Relaxed structures from a DFT study of interstitial F at the Lomer edge dislocation in Si (Fd-3m)

They can include metastable forms and reference structures, such as a clean host or a free molecule. Learned potentials proposed many of the starting structures, and made any amorphous part.

The defect in the dipole's cell (FSi560, net moment 0.4 μB), relaxed in r2SCAN:
561
Lattice="19.118 -19.3038 -1.9265 19.1181 19.3038 1.9234 0 0 15.3992" pbc="T T T"
Si 19.202 -17.248 -0.003
Si 21.217 -15.863 -0.002
Si 17.39 -15.842 -0.004
Si 15.893 -11.683 -0.002
Si 19.63 -11.736 -0.002
Si 23.47 -11.727 0
Si 12.125 -11.563 -0.002
Si 25.447 -10.361 0.002
Si 10.195 -10.295 -0.001
Si 14.049 -10.296 -0.001
Si 17.781 -10.319 -0.002
Si 21.551 -10.341 -0.002
Si 8.271 -6.472 -0.001
Si 12.111 -6.472 -0.001
Si 15.822 -6.308 -0.002
Si 19.528 -6.19 -0.003
Si 23.396 -6.162 -0.002
Si 27.352 -6.029 0.005
Si 31.275 -6.03 0.005
Si 10.192 -5.236 0
Si 6.489 -5.021 0
Si 13.895 -5.02 -0.001
Si 17.576 -4.811 -0.002
Si 21.393 -4.801 -0.003
Si 25.287 -4.734 -0.005
Si 33.339 -4.736 -0.005
Si 29.314 -4.565 0.013
Si 9 -1.24 0
Si 11.381 -1.241 0
Si 5.412 -0.761 0
Si 14.969 -0.76 -0.001
Si 1.544 -0.706 -0.001
Si 18.841 -0.705 -0.002
Si 22.719 -0.665 -0.004
Si 35.907 -0.666 -0.006
Si 26.664 -0.551 -0.016
Si 31.966 -0.551 -0.016
Si 18.851 -18.59 1.923
Si 17.584 -14.484 1.919
Si 21.398 -14.492 1.923
Si 19.532 -13.105 1.921
Si 23.397 -13.13 1.924
Si 15.824 -12.997 1.923
Si 10.192 -9.014 1.923
Si 14.047 -9.011 1.923
Si 17.782 -8.982 1.922
Si 21.551 -8.951 1.923
Si 25.45 -8.926 1.928
Si 29.312 -8.915 1.928
Si 8.262 -7.747 1.925
Si 12.125 -7.747 1.924
Si 15.892 -7.621 1.923
Si 19.626 -7.558 1.922
Si 23.468 -7.563 1.923
Si 27.375 -7.471 1.931
Si 10.191 -3.99 1.925
Si 6.582 -3.719 1.925
Si 13.799 -3.719 1.924
Si 17.382 -3.455 1.922
Si 21.212 -3.431 1.922
Si 25.163 -3.339 1.921
Si 33.465 -3.341 1.921
Si 29.315 -3.112 1.939
Si 8.503 -2.474 1.924
Si 11.879 -2.474 1.925
Si 4.987 -2.095 1.925
Si 15.396 -2.093 1.924
Si 19.195 -2.048 1.923
Si 23.057 -2.016 1.921
Si 35.57 -2.018 1.92
Si 27.06 -1.891 1.918
Si 31.57 -1.891 1.917
Si 7.939 1.902 1.925
Si 12.444 1.901 1.925
Si 3.941 2.026 1.925
Si 16.444 2.026 1.925
Si 20.304 2.055 1.923
Si 24.105 2.095 1.92
Si 34.524 2.097 1.918
Si 27.628 2.469 1.918
Si 31.002 2.47 1.918
Si 10.191 3.12 1.926
Si 14.339 3.349 1.926
Si 6.045 3.35 1.925
Si 18.289 3.439 1.925
Si 22.121 3.459 1.923
Si 25.708 3.717 1.922
Si 32.923 3.717 1.92
Si 29.316 3.987 1.919
Si 8.258 7.494 1.927
Si 12.129 7.493 1.927
Si 16.035 7.574 1.927
Si 19.876 7.565 1.924
Si 23.613 7.619 1.924
Si 27.38 7.74 1.922
Si 10.194 8.94 1.927
Si 14.058 8.941 1.928
Si 17.955 8.96 1.925
Si 21.725 8.983 1.924
Si 25.459 9.007 1.923
Si 23.681 12.995 1.923
Si 16.112 13.14 1.924
Si 19.977 13.111 1.924
Si 18.114 14.5 1.923
Si 21.929 14.49 1.923
Si 19.206 -17.246 3.847
Si 21.219 -15.862 3.847
Si 17.397 -15.837 3.843
Si 15.894 -11.683 3.847
Si 19.629 -11.739 3.846
Si 23.471 -11.726 3.849
Si 12.126 -11.562 3.847
Si 10.195 -10.295 3.849
Si 14.05 -10.296 3.848
Si 17.782 -10.319 3.847
Si 21.549 -10.344 3.846
Si 8.271 -6.472 3.849
Si 12.111 -6.472 3.849
Si 15.822 -6.308 3.848
Si 19.528 -6.19 3.847
Si 23.396 -6.161 3.848
Si 10.192 -5.236 3.85
Si 6.489 -5.021 3.849
Si 13.895 -5.02 3.849
Si 17.576 -4.811 3.848
Si 21.393 -4.801 3.847
Si 25.288 -4.732 3.85
Si 33.339 -4.734 3.85
Si 9 -1.24 3.849
Si 11.381 -1.241 3.85
Si 5.412 -0.761 3.85
Si 14.969 -0.76 3.848
Si 1.544 -0.706 3.849
Si 18.841 -0.705 3.848
Si 22.718 -0.665 3.847
Si 35.908 -0.666 3.846
Si 26.663 -0.548 3.845
Si 31.967 -0.548 3.845
Si 7.545 0.551 3.85
Si 12.837 0.551 3.85
Si 3.606 0.673 3.85
Si 16.779 0.673 3.849
Si 20.657 0.713 3.848
Si 24.531 0.767 3.846
Si 34.1 0.768 3.844
Si 28.124 1.24 3.847
Si 30.507 1.239 3.847
Si 18.107 4.81 3.85
Si 21.923 4.817 3.845
Si 25.611 5.015 3.849
Si 33.016 5.016 3.847
Si 29.314 5.227 3.847
Si 19.974 6.197 3.847
Si 23.685 6.305 3.849
Si 27.396 6.466 3.847
Si 31.234 6.467 3.847
Si 21.723 10.32 3.848
Si 25.455 10.292 3.847
Si 17.955 10.35 3.85
Si 16.038 11.738 3.85
Si 19.88 11.743 3.849
Si 23.613 11.681 3.848
Si 22.119 15.847 3.848
Si 18.293 15.871 3.848
Si 20.31 17.254 3.848
Si 25.449 -10.359 3.853
Si 27.354 -6.024 3.859
Si 31.273 -6.025 3.859
Si 29.314 -4.554 3.878
Si 10.193 4.582 3.851
Si 6.172 4.749 3.85
Si 14.214 4.747 3.851
Si 8.232 6.047 3.852
Si 12.153 6.046 3.852
Si 16.107 6.172 3.851
Si 14.056 10.377 3.854
Si 12.132 11.832 3.858
Si 18.859 -18.589 5.772
Si 17.584 -14.485 5.772
Si 21.398 -14.492 5.773
Si 19.533 -13.105 5.772
Si 23.397 -13.129 5.773
Si 15.826 -12.996 5.772
Si 10.192 -9.015 5.773
Si 14.047 -9.012 5.772
Si 17.781 -8.983 5.771
Si 21.549 -8.954 5.77
Si 25.454 -8.921 5.777
Si 29.312 -8.906 5.781
Si 8.262 -7.747 5.774
Si 12.125 -7.747 5.774
Si 15.892 -7.622 5.773
Si 19.624 -7.559 5.771
Si 23.464 -7.568 5.771
Si 27.375 -7.459 5.793
Si 10.191 -3.99 5.774
Si 6.583 -3.719 5.774
Si 13.799 -3.719 5.773
Si 17.38 -3.454 5.772
Si 21.209 -3.43 5.772
Si 25.16 -3.337 5.775
Si 33.468 -3.339 5.775
Si 29.315 -3.11 5.819
Si 8.504 -2.474 5.774
Si 11.879 -2.474 5.775
Si 4.988 -2.094 5.775
Si 15.395 -2.092 5.774
Si 19.193 -2.047 5.773
Si 23.053 -2.015 5.773
Si 35.574 -2.017 5.772
Si 27.056 -1.889 5.775
Si 31.574 -1.889 5.774
Si 7.94 1.901 5.775
Si 12.443 1.901 5.775
Si 3.943 2.027 5.774
Si 16.442 2.026 5.774
Si 20.301 2.056 5.772
Si 24.093 2.103 5.767
Si 34.535 2.105 5.765
Si 27.629 2.463 5.78
Si 31.001 2.463 5.781
Si 10.191 3.119 5.775
Si 14.338 3.349 5.775
Si 6.046 3.35 5.775
Si 18.287 3.439 5.774
Si 22.114 3.465 5.77
Si 25.709 3.713 5.774
Si 32.922 3.714 5.772
Si 29.316 3.982 5.774
Si 8.259 7.495 5.778
Si 12.128 7.495 5.778
Si 16.034 7.575 5.776
Si 19.878 7.563 5.773
Si 23.612 7.619 5.772
Si 27.379 7.742 5.771
Si 10.194 8.943 5.782
Si 14.056 8.944 5.78
Si 17.956 8.957 5.773
Si 21.725 8.983 5.773
Si 25.458 9.008 5.772
Si 23.681 12.995 5.773
Si 16.112 13.14 5.775
Si 19.977 13.111 5.773
Si 18.113 14.5 5.774
Si 21.929 14.49 5.773
Si 19.206 -17.246 7.698
Si 21.219 -15.862 7.698
Si 17.394 -15.84 7.696
Si 15.894 -11.683 7.697
Si 19.629 -11.738 7.697
Si 23.471 -11.727 7.698
Si 12.126 -11.562 7.697
Si 25.448 -10.36 7.699
Si 10.195 -10.295 7.698
Si 14.05 -10.296 7.698
Si 17.782 -10.319 7.697
Si 21.55 -10.342 7.697
Si 8.272 -6.473 7.699
Si 12.111 -6.472 7.698
Si 15.82 -6.309 7.697
Si 19.524 -6.191 7.696
Si 23.389 -6.166 7.692
Si 27.372 -5.993 7.713
Si 31.256 -5.994 7.713
Si 10.192 -5.236 7.699
Si 6.491 -5.021 7.699
Si 13.894 -5.02 7.698
Si 17.572 -4.811 7.697
Si 21.388 -4.802 7.697
Si 25.276 -4.742 7.696
Si 33.35 -4.743 7.696
Si 9.001 -1.241 7.699
Si 11.381 -1.241 7.7
Si 5.416 -0.761 7.699
Si 14.966 -0.76 7.698
Si 1.551 -0.705 7.698
Si 18.834 -0.704 7.697
Si 22.705 -0.661 7.695
Si 35.921 -0.662 7.694
Si 26.619 -0.54 7.69
Si 32.011 -0.541 7.69
Si 7.547 0.551 7.7
Si 12.835 0.551 7.7
Si 3.61 0.674 7.699
Si 16.776 0.673 7.699
Si 20.649 0.714 7.697
Si 24.513 0.777 7.689
Si 34.117 0.778 7.687
Si 28.12 1.221 7.705
Si 30.511 1.22 7.705
Si 10.193 4.581 7.7
Si 6.172 4.748 7.7
Si 14.214 4.747 7.7
Si 18.107 4.81 7.699
Si 21.923 4.816 7.698
Si 25.609 5.016 7.698
Si 33.018 5.017 7.696
Si 29.313 5.232 7.695
Si 8.232 6.046 7.701
Si 12.153 6.045 7.701
Si 16.107 6.172 7.7
Si 19.974 6.197 7.699
Si 23.683 6.306 7.698
Si 27.394 6.468 7.696
Si 31.235 6.468 7.696
Si 17.957 10.347 7.697
Si 21.725 10.319 7.698
Si 25.456 10.292 7.697
Si 14.053 10.381 7.704
Si 16.042 11.734 7.697
Si 19.881 11.742 7.698
Si 23.614 11.681 7.697
Si 12.132 11.844 7.719
Si 22.121 15.847 7.698
Si 18.297 15.871 7.698
Si 20.312 17.255 7.698
Si 29.314 -4.48 7.818
Si 18.858 -18.59 9.623
Si 17.584 -14.485 9.622
Si 21.399 -14.492 9.623
Si 19.532 -13.105 9.622
Si 23.397 -13.129 9.623
Si 15.826 -12.996 9.621
Si 10.192 -9.014 9.623
Si 14.047 -9.011 9.622
Si 17.781 -8.982 9.622
Si 21.551 -8.951 9.622
Si 25.451 -8.924 9.623
Si 29.312 -8.91 9.625
Si 8.262 -7.747 9.624
Si 12.125 -7.747 9.624
Si 15.892 -7.621 9.623
Si 19.625 -7.558 9.622
Si 23.467 -7.563 9.622
Si 27.372 -7.467 9.62
Si 10.191 -3.991 9.624
Si 6.587 -3.72 9.624
Si 13.795 -3.72 9.623
Si 17.368 -3.456 9.622
Si 21.181 -3.432 9.621
Si 25.087 -3.342 9.608
Si 33.54 -3.344 9.608
Si 8.506 -2.474 9.624
Si 11.877 -2.474 9.625
Si 4.995 -2.094 9.625
Si 15.388 -2.092 9.624
Si 19.177 -2.047 9.623
Si 23.014 -2.018 9.621
Si 35.613 -2.019 9.62
Si 26.957 -1.918 9.583
Si 31.672 -1.918 9.583
Si 7.941 1.902 9.625
Si 12.443 1.901 9.625
Si 3.943 2.027 9.625
Si 16.442 2.026 9.624
Si 20.301 2.056 9.623
Si 24.096 2.097 9.624
Si 34.532 2.099 9.622
Si 27.629 2.468 9.624
Si 31.001 2.468 9.624
Si 10.191 3.12 9.625
Si 14.338 3.349 9.625
Si 6.046 3.35 9.625
Si 18.287 3.44 9.625
Si 22.118 3.461 9.623
Si 25.707 3.713 9.621
Si 32.924 3.713 9.619
Si 29.316 3.986 9.619
Si 8.258 7.495 9.626
Si 12.129 7.494 9.626
Si 16.035 7.575 9.625
Si 19.877 7.564 9.624
Si 23.612 7.619 9.622
Si 27.379 7.742 9.621
Si 10.194 8.941 9.628
Si 14.057 8.943 9.626
Si 17.955 8.959 9.624
Si 21.724 8.983 9.623
Si 25.458 9.008 9.622
Si 23.683 12.994 9.622
Si 16.119 13.135 9.619
Si 19.981 13.11 9.622
Si 18.119 14.499 9.623
Si 21.932 14.49 9.623
Si 29.316 -2.908 9.824
F 29.313 -1.622 10.99
Si 19.205 -17.246 11.548
Si 21.219 -15.862 11.548
Si 17.395 -15.838 11.549
Si 15.894 -11.683 11.546
Si 19.629 -11.737 11.547
Si 23.471 -11.726 11.548
Si 12.126 -11.562 11.546
Si 25.448 -10.359 11.549
Si 10.195 -10.295 11.548
Si 14.05 -10.296 11.548
Si 17.782 -10.319 11.547
Si 21.55 -10.342 11.547
Si 8.272 -6.473 11.549
Si 12.111 -6.472 11.549
Si 15.82 -6.309 11.548
Si 19.524 -6.191 11.547
Si 23.393 -6.161 11.548
Si 10.192 -5.236 11.55
Si 6.491 -5.021 11.55
Si 13.894 -5.02 11.549
Si 17.573 -4.811 11.548
Si 21.388 -4.801 11.546
Si 25.28 -4.731 11.539
Si 33.347 -4.733 11.54
Si 9.001 -1.241 11.549
Si 14.966 -0.76 11.549
Si 1.551 -0.705 11.55
Si 18.834 -0.704 11.548
Si 22.708 -0.66 11.547
Si 35.919 -0.661 11.546
Si 26.63 -0.552 11.515
Si 32 -0.552 11.515
Si 3.609 0.673 11.55
Si 16.776 0.673 11.55
Si 20.65 0.713 11.549
Si 28.119 1.221 11.541
Si 30.512 1.221 11.542
Si 6.172 4.748 11.55
Si 18.107 4.81 11.549
Si 21.923 4.816 11.548
Si 25.609 5.015 11.546
Si 33.018 5.016 11.544
Si 29.314 5.23 11.544
Si 19.975 6.197 11.549
Si 23.684 6.306 11.547
Si 27.394 6.467 11.546
Si 31.235 6.467 11.545
Si 21.724 10.32 11.548
Si 25.455 10.292 11.547
Si 14.056 10.378 11.549
Si 17.956 10.35 11.549
Si 16.04 11.738 11.548
Si 19.881 11.743 11.548
Si 23.614 11.682 11.548
Si 12.135 11.835 11.547
Si 22.132 15.846 11.548
Si 18.324 15.87 11.547
Si 20.329 17.255 11.547
Si 27.35 -6.031 11.55
Si 31.278 -6.032 11.55
Si 29.314 -4.59 11.555
Si 11.381 -1.241 11.55
Si 5.415 -0.761 11.55
Si 7.547 0.551 11.55
Si 12.835 0.551 11.55
Si 24.524 0.769 11.553
Si 34.107 0.77 11.551
Si 10.193 4.582 11.55
Si 14.214 4.747 11.55
Si 8.232 6.046 11.551
Si 12.154 6.045 11.551
Si 16.107 6.173 11.55
Si 18.851 -18.591 13.472
Si 17.584 -14.484 13.473
Si 21.398 -14.492 13.473
Si 19.533 -13.104 13.473
Si 23.397 -13.129 13.473
Si 15.826 -12.995 13.472
Si 10.192 -9.015 13.473
Si 14.047 -9.012 13.473
Si 17.78 -8.983 13.472
Si 21.55 -8.951 13.472
Si 25.448 -8.928 13.477
Si 29.312 -8.914 13.474
Si 8.262 -7.747 13.474
Si 12.125 -7.747 13.474
Si 15.892 -7.622 13.473
Si 19.624 -7.559 13.472
Si 23.466 -7.564 13.472
Si 27.37 -7.474 13.475
Si 10.191 -3.99 13.474
Si 6.583 -3.719 13.475
Si 13.799 -3.719 13.474
Si 17.38 -3.454 13.472
Si 21.209 -3.43 13.471
Si 25.16 -3.336 13.468
Si 33.467 -3.338 13.469
Si 29.315 -3.128 13.482
Si 8.504 -2.474 13.474
Si 11.879 -2.474 13.475
Si 4.988 -2.094 13.475
Si 15.395 -2.092 13.474
Si 19.193 -2.047 13.473
Si 23.053 -2.016 13.469
Si 35.574 -2.017 13.468
Si 27.058 -1.894 13.454
Si 31.572 -1.894 13.454
Si 7.94 1.902 13.475
Si 12.443 1.902 13.475
Si 3.943 2.027 13.475
Si 16.442 2.026 13.474
Si 20.301 2.056 13.473
Si 24.095 2.1 13.472
Si 34.534 2.102 13.47
Si 27.624 2.466 13.459
Si 31.006 2.466 13.459
Si 10.191 3.12 13.475
Si 14.338 3.349 13.475
Si 6.046 3.35 13.475
Si 18.287 3.44 13.475
Si 22.116 3.463 13.476
Si 25.706 3.715 13.472
Si 32.926 3.716 13.47
Si 29.316 3.981 13.466
Si 8.258 7.495 13.476
Si 12.129 7.494 13.476
Si 16.034 7.575 13.475
Si 19.877 7.564 13.474
Si 23.612 7.619 13.472
Si 27.379 7.742 13.471
Si 10.194 8.94 13.475
Si 14.057 8.943 13.475
Si 17.955 8.959 13.474
Si 21.725 8.983 13.473
Si 25.458 9.008 13.472
Si 23.682 12.994 13.473
Si 16.114 13.14 13.474
Si 19.98 13.11 13.474
Si 18.118 14.5 13.472
Si 21.932 14.49 13.473
Si 7.545 0.551 15.4
Si 12.837 0.551 15.4
Si 3.605 0.673 15.399
Si 16.78 0.673 15.399
Si 20.657 0.713 15.397
Si 24.533 0.766 15.394
Si 34.098 0.767 15.392
Si 28.124 1.239 15.389
Si 30.508 1.239 15.389
Si 10.193 4.582 15.4
Si 6.172 4.749 15.4
Si 14.214 4.747 15.4
Si 18.107 4.81 15.399
Si 21.923 4.817 15.399
Si 25.609 5.017 15.395
Si 33.018 5.018 15.394
Si 29.314 5.228 15.391
Si 8.232 6.046 15.4
Si 12.154 6.046 15.4
Si 16.107 6.173 15.4
Si 19.974 6.197 15.4
Si 23.683 6.307 15.398
Si 27.395 6.467 15.395
Si 31.234 6.467 15.395
Si 17.956 10.35 15.399
Si 21.725 10.319 15.399
Si 25.456 10.292 15.397
Si 14.058 10.374 15.403
Si 16.041 11.737 15.399
Si 19.881 11.742 15.399
Si 23.614 11.681 15.398
Si 12.137 11.829 15.402
Si 22.121 15.847 15.398
Si 18.297 15.871 15.397
Si 20.312 17.255 15.397
